Relaxed surfaces of In3LiZr2Pd2Co4 (Immm)

Miller indices refer to the conventional cell with roughly a = 4.5 Å, b = 13.4 Å, c = 6.3 Å. A slab's termination, or an adsorbate's site, needn't be the most stable one. Unless it was free, the lattice is the bulk crystal's, which may come from another functional.

A (010) slab (8 Co, 6 In, 2 Li, 4 Pd and 4 Zr atoms), relaxed in r2SCAN with the first 8 atoms held:
24
Lattice="4.4792 0 0 0 6.23 0 0 0 26.3748" pbc="T T F"
Li 2.24 0 12.063
Pd 0 1.476 12.063
In 2.24 3.115 12.063
Pd 0 4.754 12.063
Co 2.24 1.531 14.311
Co 2.24 4.699 14.311
In 0 0 14.403
Zr 0 3.115 14.364
In 2.24 3.114 7.437
Co 0 1.616 7.607
Co 0 4.611 7.607
Zr 2.24 6.229 7.581
In 0 6.229 9.745
Co 2.24 1.528 9.774
Zr 0 3.114 9.756
Co 2.24 4.7 9.773
In 2.24 3.115 16.532
Zr 2.24 0 16.587
Co 0 1.582 16.628
Co 0 4.648 16.628
Pd 2.24 1.553 18.756
Pd 2.24 4.677 18.756
In 0 0 18.929
Li 0 3.115 18.866

A (100) slab (24 Co, 18 In, 6 Li, 12 Pd and 12 Zr atoms), relaxed in r2SCAN:
72
Lattice="6.23 0 0 0 13.6227 0 0 0 26.1979" pbc="T T F"
In 0 4.434 7.323
In 0 9.188 7.323
In 0 0 7.393
Li 3.115 0 7.412
Co 1.556 2.307 7.616
Co 4.674 2.307 7.617
Zr 3.115 4.547 7.567
Zr 3.115 9.075 7.567
Co 1.556 11.315 7.616
Co 4.674 11.315 7.617
Pd 1.382 6.811 7.722
Pd 4.848 6.811 7.722
Pd 1.614 0 9.684
Pd 4.615 0 9.684
Zr 0 2.324 9.715
Co 1.538 4.579 9.692
Co 4.692 4.579 9.692
Co 1.538 9.043 9.692
Co 4.692 9.044 9.692
Zr 0 11.298 9.715
In 3.115 2.328 9.757
In 3.115 6.811 9.802
In 3.115 11.295 9.757
Li 0 6.811 9.89
In 0 0 11.936
Li 3.115 0 11.933
Co 1.569 2.249 11.989
Co 4.66 2.249 11.989
In 0 4.481 11.967
Zr 3.115 4.5 11.981
Pd 1.491 6.811 12.036
Pd 4.739 6.811 12.035
In 0 9.141 11.967
Zr 3.115 9.123 11.981
Co 1.569 11.374 11.989
Co 4.66 11.374 11.989
Pd 1.624 0 14.162
Pd 4.606 0 14.163
Zr 0 2.312 14.217
In 3.115 2.33 14.231
Co 1.545 4.562 14.209
Co 4.685 4.562 14.209
Co 1.545 9.06 14.209
Co 4.685 9.06 14.209
Zr 0 11.311 14.217
In 3.115 11.293 14.231
Li 0 6.811 14.265
In 3.115 6.811 14.262
Li 3.115 0 16.308
In 0 0 16.396
In 0 4.484 16.441
In 0 9.139 16.441
Co 1.577 2.232 16.506
Co 4.653 2.232 16.506
Zr 3.115 4.487 16.482
Pd 1.501 6.811 16.514
Pd 4.73 6.811 16.514
Zr 3.115 9.136 16.482
Co 1.577 11.391 16.506
Co 4.653 11.39 16.506
Pd 1.733 0 18.476
Pd 4.497 0 18.476
Zr 0 2.264 18.631
Co 1.559 4.504 18.582
Co 4.671 4.504 18.581
Co 1.559 9.119 18.582
Co 4.671 9.119 18.581
Zr 0 11.359 18.631
Li 0 6.811 18.785
In 3.115 6.811 18.805
In 3.115 2.377 18.875
In 3.115 11.246 18.875

A (011) slab (16 Co, 12 In, 4 Li, 8 Pd and 8 Zr atoms, net moment 0.4 μB), relaxed in r2SCAN:
48
Lattice="4.4792 0 0 0 14.9797 0 0 0 26.3312" pbc="T T F"
Li 2.24 6.02 7.576
Co 0 1.363 8.239
Co 2.24 8.86 8.188
In 0 3.994 8.414
In 2.24 11.489 8.381
Pd 0 6.771 8.845
Pd 2.24 14.241 8.869
Zr 2.24 2.088 9.393
Zr 0 9.573 9.355
Co 0 12.285 9.766
Co 2.24 4.74 9.86
In 2.24 7.449 10.358
In 0 14.942 10.382
Co 0 2.688 10.894
Co 2.24 10.176 10.869
Zr 0 5.386 11.266
Zr 2.24 12.89 11.255
Pd 0 8.184 11.811
Pd 2.24 0.69 11.866
In 2.24 3.427 12.213
In 0 10.94 12.167
Co 2.24 6.095 12.711
Co 0 13.593 12.735
Li 2.24 8.782 13.15
Li 0 1.299 13.182
Co 0 3.986 13.62
Co 2.24 11.468 13.596
In 0 6.654 14.118
In 2.24 14.12 14.164
Pd 2.24 1.897 14.52
Pd 0 9.391 14.465
Zr 2.24 4.695 15.065
Zr 0 12.171 15.076
Co 2.24 7.393 15.438
Co 0 14.884 15.462
In 2.24 10.118 15.949
In 0 2.632 15.973
Co 0 5.341 16.471
Co 2.24 12.775 16.565
Zr 0 7.993 16.938
Zr 2.24 0.508 16.976
Pd 2.24 3.31 17.486
Pd 0 10.82 17.462
In 2.24 6.087 17.917
In 0 13.571 17.95
Co 0 1.221 18.143
Co 2.24 8.718 18.092
Li 0 4.061 18.756

A (110) slab (24 Co, 18 In, 6 Li, 12 Pd and 12 Zr atoms), relaxed in r2SCAN:
72
Lattice="6.23 0 0 0 14.3402 0 0 0 27.7651" pbc="T T F"
Li 0 5.792 7.525
In 3.115 5.879 7.564
Co 1.556 0.573 8.398
Co 4.674 0.573 8.398
Co 1.576 7.928 8.353
Co 4.654 7.928 8.353
In 0 2.726 8.707
In 3.115 10.047 8.773
Zr 3.115 2.745 8.929
Zr 0 10.029 8.938
Pd 1.594 12.263 9.525
Pd 4.636 12.264 9.524
Pd 1.477 4.937 9.602
Pd 4.753 4.937 9.602
In 0 7.204 10.349
In 3.115 0.039 10.439
Zr 0 0.089 10.396
Zr 3.115 7.233 10.362
Co 1.551 2.257 11.004
Co 4.678 2.257 11.004
Co 1.554 9.381 10.992
Co 4.676 9.381 10.992
In 0 11.541 11.694
Li 3.115 11.524 11.661
Li 0 4.339 11.785
In 3.115 4.365 11.768
Co 1.528 6.477 12.488
Co 4.702 6.477 12.488
Co 1.57 13.656 12.512
Co 4.66 13.656 12.512
In 0 1.483 13.135
Zr 3.115 1.486 13.15
Zr 0 8.643 13.137
In 3.115 8.632 13.116
Pd 1.62 10.843 13.841
Pd 4.61 10.843 13.841
Pd 1.495 3.672 13.925
Pd 4.735 3.672 13.925
In 0 5.883 14.649
Zr 3.115 5.872 14.628
Zr 0 13.029 14.615
In 3.115 13.032 14.63
Co 1.545 0.859 15.253
Co 4.685 0.859 15.253
Co 1.587 8.038 15.277
Co 4.643 8.038 15.277
In 0 10.15 15.997
Li 3.115 10.176 15.98
Li 0 2.991 16.104
In 3.115 2.974 16.071
Co 1.561 5.134 16.774
Co 4.669 5.134 16.774
Co 1.564 12.258 16.761
Co 4.667 12.258 16.761
In 0 0.136 17.326
Zr 3.115 0.086 17.369
Zr 0 7.282 17.403
In 3.115 7.311 17.416
Pd 1.521 2.252 18.241
Pd 4.709 2.251 18.241
Pd 1.638 9.578 18.163
Pd 4.592 9.578 18.163
Zr 3.115 4.486 18.827
Zr 0 11.77 18.836
In 0 4.468 18.992
In 3.115 11.788 19.059
Co 1.539 6.587 19.412
Co 4.691 6.587 19.412
Co 1.559 13.942 19.367
Co 4.671 13.942 19.367
In 0 8.636 20.201
Li 3.115 8.723 20.24
